Relaxed structures from a DFT study of self-trapped holes (a peroxide at charge +2) in amorphous In-Zn oxide (In:Zn = 1:3)

They can include metastable forms and reference structures, such as a clean host or a free molecule. Learned potentials proposed many of the starting structures, and made any amorphous part.

A periodic cell (In18O81Zn54, charge +2), relaxed in r2SCAN:
153
Lattice="12.3963 0 0 0 12.3963 0 0 0 12.3963" pbc="T T T"
O 10.446 2.049 0.177
Zn 5.52 2.067 0.156
O 2.517 4.553 0.203
In 10.148 6.756 0.199
O 1.775 7.241 0.247
O 11.114 8.707 0.222
O 1.643 1.594 0.383
Zn 5.164 11.365 0.388
Zn 7.256 4.473 0.504
O 9.135 4.985 0.624
Zn 0.671 5.669 1.02
Zn 3.36 8.171 0.96
O 1.218 10.258 1.101
Zn 12.26 2.044 1.182
Zn 8.78 2.232 1.174
O 4.705 0.708 1.345
O 4.645 6.623 1.279
Zn 6.956 8.84 1.25
Zn 12.191 11.526 1.273
O 5.661 3.727 1.396
O 8.744 8.056 1.506
O 6.563 10.702 1.556
Zn 2.85 1 1.822
O 12.059 3.859 1.801
In 3.77 4.677 1.829
In 8.502 11.238 1.775
O 11.414 6.554 2.068
Zn 10.497 8.971 2.065
O 8.021 0.75 2.179
O 10.497 10.945 2.212
In 10.236 4.657 2.442
O 12.161 0.644 2.595
O 1.897 5.482 2.72
Zn 6.038 0.515 2.751
O 8.63 3.381 2.828
O 3.362 8.485 2.865
Zn 2.076 9.989 2.888
O 6.878 5.956 3.084
O 2.355 2.455 3.196
O 2.393 11.936 3.218
Zn 0.946 3.881 3.283
In 5.181 7.243 3.296
In 6.455 3.969 3.504
O 6.681 8.674 3.455
In 8.362 7.329 3.577
O 4.425 4.485 3.835
Zn 10.821 12.137 3.761
Zn 8.447 1.735 3.858
O 10.072 8.574 3.909
O 0.843 8.625 4.016
O 6.527 1.98 4.064
In 2.233 7.007 4.081
In 1.118 1.044 4.193
O 9.885 5.718 4.223
In 11.591 7.114 4.198
O 5.614 11.813 4.317
Zn 6.636 10.242 4.603
O 8.495 10.988 4.637
Zn 3.727 11.741 4.646
Zn 3.552 3.044 4.72
O 9.921 1.073 4.849
O 0.008 2.983 4.803
O 4.056 6.962 5.062
O 0.687 6.012 5.347
O 11.767 11.057 5.288
O 3.987 1.265 5.475
O 2.964 10.219 5.545
Zn 5.883 0.948 5.627
Zn 8.524 5.087 5.561
In 10.026 9.88 5.585
Zn 10.764 2.585 5.773
O 6.664 4.37 5.754
O 8.136 7.001 5.754
Zn 8.542 0.031 5.95
In 0.955 9.725 5.883
Zn 0.819 4.178 6.143
O 1.272 0.525 6.162
O 11.459 8.153 6.217
Zn 5.119 5.467 6.271
O 2.628 3.542 6.437
O 5.919 9.827 6.52
O 9.367 3.673 6.612
In 3.962 8.716 6.572
Zn 9.801 7.294 6.801
O 7.306 1.129 6.898
Zn 11.915 12.364 6.852
Zn 7.405 3.062 7.051
Zn 0.402 6.87 7.107
In 7.052 8.149 7.146
In 2.883 1.34 7.212
O 5.188 7.195 7.238
O 1.953 8.179 7.17
O 8.95 9.061 7.212
O 9.853 11.708 7.278
O 11.313 1.768 7.603
O 12.359 4.483 7.974
O 1.212 10.599 7.994
Zn 10.414 4.367 8.113
Zn 5.622 10.87 8.219
O 4.267 0.023 8.312
Zn 2.863 4.189 8.288
O 4.688 4.776 8.293
Zn 9.834 0.903 8.369
O 9.77 6.228 8.362
Zn 9.098 10.453 8.549
O 0.26 11.61 8.547
Zn 0.291 2.609 8.716
O 2.248 2.307 8.933
O 7.227 3.666 8.922
O 4.168 9.629 8.935
Zn 5.046 6.57 9.038
O 0.051 7.253 9.006
Zn 1.49 8.622 9.01
Zn 2.871 11.105 8.996
O 7.01 7.233 9.07
Zn 10.627 7.734 9.44
O 7.301 10.373 9.361
O 10.463 9.699 9.734
In 8.246 5.679 9.782
Zn 5.48 3.902 9.854
O 2.079 4.917 9.926
Zn 0.234 5.509 9.86
O 8.969 0.693 10.018
O 9.761 4.021 10.03
Zn 4.316 0.755 10.172
Zn 12.103 10.635 10.154
In 8.264 2.611 10.346
Zn 7.514 8.612 10.348
O 2.553 12.179 10.633
O 0.179 2.556 10.671
O 4.203 7.079 10.659
Zn 4.603 9.031 10.74
O 1.241 9.533 10.655
O 9.18 7.471 10.826
Zn 7.459 11.767 10.754
O 4.427 2.617 10.905
Zn 0.894 0.724 11.123
O 6.622 5.186 11.133
O 5.769 0.019 11.231
In 2.292 3.082 11.156
Zn 2.68 6.122 11.336
Zn 11.083 3.679 11.53
Zn 10.155 0.368 11.633
Zn 9.841 9.652 11.565
O 11.793 5.519 11.663
O 11.872 11.886 11.678
O 6.333 8.473 11.838
Zn 2.312 10.762 11.927
Zn 5.648 6.626 11.997
O 8.891 11.235 12.045
O 7.436 2.509 12.177
Zn 0.603 8.681 12.351
O 3.945 9.843 12.387

A periodic cell (In18O81Zn54, charge +2), relaxed in HSE06:
153
Lattice="12.3963 0 0 0 12.3963 0 0 0 12.3963" pbc="T T T"
O 3.946 9.849 0.005
Zn 5.511 2.091 0.16
O 10.449 2.052 0.172
O 2.544 4.548 0.214
In 10.151 6.755 0.2
O 11.11 8.694 0.23
O 1.778 7.24 0.25
O 1.643 1.607 0.395
Zn 5.178 11.376 0.382
Zn 7.262 4.482 0.502
O 9.142 5 0.638
Zn 0.668 5.682 1.034
Zn 3.36 8.17 0.968
O 1.21 10.254 1.104
Zn 12.253 2.042 1.203
Zn 8.786 2.253 1.173
O 4.714 0.718 1.346
O 4.66 6.633 1.292
Zn 6.963 8.843 1.258
Zn 12.178 11.515 1.273
O 5.661 3.751 1.398
O 8.74 8.035 1.515
O 6.596 10.713 1.538
In 8.517 11.276 1.688
Zn 2.856 1.006 1.835
O 12.044 3.86 1.817
In 3.78 4.703 1.833
O 11.412 6.556 2.08
Zn 10.47 8.963 2.071
O 8.043 0.755 2.172
O 10.472 10.938 2.201
In 10.235 4.673 2.445
O 12.152 0.627 2.609
Zn 6.055 0.509 2.747
O 1.903 5.484 2.723
O 8.636 3.398 2.824
O 3.352 8.478 2.87
Zn 2.079 9.992 2.886
O 6.862 5.957 3.128
O 2.336 2.442 3.213
O 2.391 11.94 3.225
Zn 0.943 3.881 3.283
In 5.176 7.25 3.305
O 6.672 8.671 3.442
In 6.436 3.969 3.5
In 8.351 7.328 3.58
Zn 8.456 1.752 3.846
O 4.415 4.466 3.824
Zn 10.803 12.114 3.769
O 10.061 8.559 3.917
O 6.535 1.988 4.044
O 0.839 8.618 4.034
In 2.223 7.008 4.075
In 1.107 1.041 4.191
O 9.873 5.727 4.215
In 11.582 7.113 4.204
O 5.622 11.814 4.313
Zn 6.652 10.247 4.597
Zn 3.732 11.751 4.65
Zn 3.535 3.037 4.724
O 8.509 10.964 4.683
O 9.914 1.069 4.848
O 0.008 2.983 4.811
O 4.043 6.963 5.047
O 0.683 6.012 5.333
O 11.76 11.029 5.305
O 3.992 1.264 5.49
Zn 8.506 5.076 5.537
O 2.972 10.211 5.533
Zn 5.892 0.962 5.608
In 10.031 9.851 5.592
Zn 10.766 2.573 5.78
O 6.656 4.353 5.752
O 8.113 6.994 5.752
In 0.975 9.737 5.874
Zn 8.561 0.019 5.964
O 1.272 0.521 6.149
Zn 0.817 4.18 6.147
O 11.432 8.122 6.21
Zn 5.132 5.455 6.296
O 2.623 3.538 6.444
In 3.959 8.698 6.534
O 5.905 9.803 6.515
O 9.372 3.684 6.609
Zn 9.772 7.273 6.794
O 7.317 1.137 6.881
Zn 11.914 12.359 6.86
Zn 7.42 3.065 7.062
Zn 0.402 6.892 7.088
In 7.043 8.144 7.138
O 1.953 8.192 7.146
In 2.874 1.334 7.205
O 5.18 7.197 7.227
O 8.94 9.045 7.205
O 9.861 11.706 7.302
O 11.316 1.764 7.61
O 12.354 4.475 7.98
O 1.219 10.601 7.99
Zn 10.408 4.376 8.114
Zn 5.603 10.847 8.215
O 4.254 0.023 8.309
Zn 2.872 4.165 8.302
O 4.685 4.782 8.308
Zn 9.816 0.912 8.354
O 9.764 6.231 8.373
Zn 9.108 10.429 8.543
O 0.275 11.57 8.529
Zn 0.296 2.611 8.723
O 2.252 2.29 8.925
O 7.233 3.667 8.935
Zn 5.042 6.581 9.033
O 0.062 7.248 8.997
Zn 1.489 8.623 8.996
O 4.161 9.627 8.954
Zn 2.876 11.111 9.003
O 7.011 7.229 9.055
O 7.306 10.369 9.349
Zn 10.635 7.728 9.437
O 10.477 9.689 9.73
In 8.249 5.694 9.787
Zn 5.487 3.905 9.86
O 2.083 4.904 9.942
Zn 0.245 5.508 9.853
O 8.961 0.737 10.014
O 9.754 4.036 10.04
Zn 4.309 0.754 10.173
Zn 12.112 10.636 10.153
Zn 7.5 8.607 10.337
In 8.266 2.64 10.363
O 2.549 12.174 10.644
O 0.198 2.567 10.68
O 4.203 7.079 10.662
O 1.24 9.524 10.653
Zn 7.463 11.783 10.714
O 9.181 7.475 10.833
Zn 4.596 9.032 10.757
O 4.417 2.622 10.905
Zn 0.905 0.732 11.144
O 6.637 5.202 11.134
O 5.773 0.015 11.216
In 2.292 3.092 11.172
Zn 2.688 6.113 11.348
Zn 11.09 3.687 11.531
Zn 10.169 0.386 11.597
Zn 9.855 9.635 11.554
O 11.793 5.53 11.665
O 11.876 11.892 11.671
O 6.338 8.482 11.84
Zn 2.309 10.743 11.924
Zn 5.649 6.643 11.991
O 8.909 11.236 11.996
O 7.435 2.525 12.18
Zn 0.601 8.678 12.353

A periodic cell (In18O81Zn54, charge +1, net moment 1 μB), relaxed in HSE06:
153
Lattice="12.3963 0 0 0 12.3963 0 0 0 12.3963" pbc="T T T"
Zn 5.492 2.082 0.127
O 10.436 2.103 0.216
O 2.61 4.522 0.171
In 10.108 6.822 0.174
O 1.789 7.255 0.221
O 11.136 8.713 0.238
Zn 5.165 11.354 0.337
O 1.578 1.503 0.357
Zn 7.268 4.463 0.403
O 9.117 5.039 0.626
Zn 0.634 5.734 1.03
Zn 3.363 8.193 0.956
O 1.234 10.252 1.103
Zn 12.249 2.034 1.217
Zn 8.732 2.241 1.158
Zn 6.978 8.856 1.22
O 4.67 0.703 1.306
O 4.696 6.661 1.276
Zn 12.217 11.533 1.35
O 5.689 3.757 1.351
O 8.741 8.04 1.529
O 6.588 10.721 1.507
In 8.524 11.268 1.66
Zn 2.797 0.955 1.829
O 12.029 3.864 1.819
In 3.813 4.729 1.793
O 11.382 6.566 2.08
Zn 10.496 8.953 2.083
O 8.011 0.736 2.164
O 10.455 10.923 2.255
In 10.205 4.674 2.414
Zn 6.018 0.461 2.704
O 12.13 0.629 2.668
O 1.925 5.472 2.655
O 8.612 3.378 2.814
O 3.362 8.465 2.869
Zn 2.021 9.945 2.909
O 2.29 2.389 3.209
O 6.857 5.971 3.205
Zn 0.95 3.88 3.26
In 5.189 7.292 3.308
O 2.338 11.902 3.278
In 6.447 3.955 3.441
O 6.692 8.705 3.445
In 8.357 7.36 3.579
Zn 8.409 1.712 3.844
O 4.419 4.41 3.776
Zn 10.805 12.079 3.842
O 10.089 8.549 3.94
O 6.482 1.969 4
O 0.856 8.567 4.017
In 2.245 6.952 4.069
O 9.84 5.71 4.205
In 11.591 7.066 4.203
In 1.081 1.014 4.262
O 5.582 11.76 4.267
Zn 3.545 2.979 4.664
Zn 6.687 10.257 4.651
Zn 3.705 11.645 4.664
O 12.39 2.971 4.788
O 8.521 10.97 4.832
O 9.88 1.07 4.854
O 4.066 6.911 5.042
O 0.703 5.939 5.218
O 11.819 10.963 5.317
Zn 5.856 0.9 5.545
O 3.939 1.198 5.452
Zn 8.431 5.142 5.503
In 10.07 9.83 5.624
O 2.939 10.148 5.616
Zn 10.742 2.574 5.712
O 6.651 4.35 5.739
O 8.144 7.051 5.76
In 0.951 9.51 5.947
Zn 8.647 0.057 6.116
Zn 0.852 4.126 6.109
O 11.499 8.035 6.224
O 1.149 0.715 6.294
Zn 5.092 5.462 6.263
O 2.683 3.541 6.412
O 9.302 3.71 6.509
O 5.921 9.816 6.54
In 3.954 8.671 6.634
O 7.234 1.112 6.833
Zn 9.819 7.244 6.825
Zn 7.38 3.02 7.029
Zn 12.209 11.974 7.101
In 2.906 1.399 7.207
Zn 0.386 6.661 7.163
O 5.242 7.191 7.214
O 1.977 7.96 7.161
In 7.086 8.188 7.173
O 9.029 9.028 7.277
O 10.022 11.728 7.351
O 11.026 2.366 7.74
O 0.046 4.724 7.853
O 0.992 10.484 7.931
Zn 10.486 4.281 8.082
Zn 5.575 10.867 8.223
O 4.183 -0.001 8.278
Zn 2.81 4.231 8.289
O 4.659 4.781 8.285
O 9.795 6.103 8.314
Zn 10.288 0.786 8.607
Zn 9.138 10.476 8.571
Zn 0.3 2.372 8.793
Zn 2.709 11.089 8.839
O 2.25 2.35 8.921
O 7.202 3.634 8.891
Zn 1.442 8.599 8.946
O 4.094 9.633 8.876
Zn 5.098 6.556 9.021
O 12.142 0.308 9.098
O 7.045 7.239 9.058
O 0.011 7.275 9.079
O 7.321 10.358 9.328
Zn 10.632 7.796 9.491
In 8.269 5.66 9.742
O 10.581 9.79 9.703
Zn 12.285 10.78 9.667
Zn 5.457 3.871 9.825
O 2.067 4.927 9.948
Zn 0.239 5.536 9.906
O 8.986 0.705 10.012
O 9.729 4.024 10.054
Zn 4.237 0.689 10.164
In 8.263 2.587 10.273
Zn 7.605 8.607 10.37
O 2.459 12.167 10.542
O 4.216 7.089 10.626
O 1.203 9.59 10.588
O 0.188 2.682 10.735
Zn 4.567 9.04 10.69
Zn 7.482 11.764 10.71
O 9.188 7.383 10.755
O 4.401 2.575 10.876
Zn 0.725 0.683 11.041
O 6.607 5.199 11.074
In 2.269 3.059 11.165
O 5.749 12.351 11.15
Zn 2.713 6.112 11.337
Zn 10.159 0.472 11.628
Zn 11.052 3.74 11.562
Zn 10.41 10.128 11.593
O 11.774 5.574 11.708
O 6.349 8.501 11.807
O 11.763 11.784 11.802
Zn 2.272 10.774 11.87
Zn 5.663 6.665 11.953
O 8.916 11.289 12.007
O 7.426 2.499 12.113
Zn 0.623 8.706 12.275
O 3.917 9.852 12.337
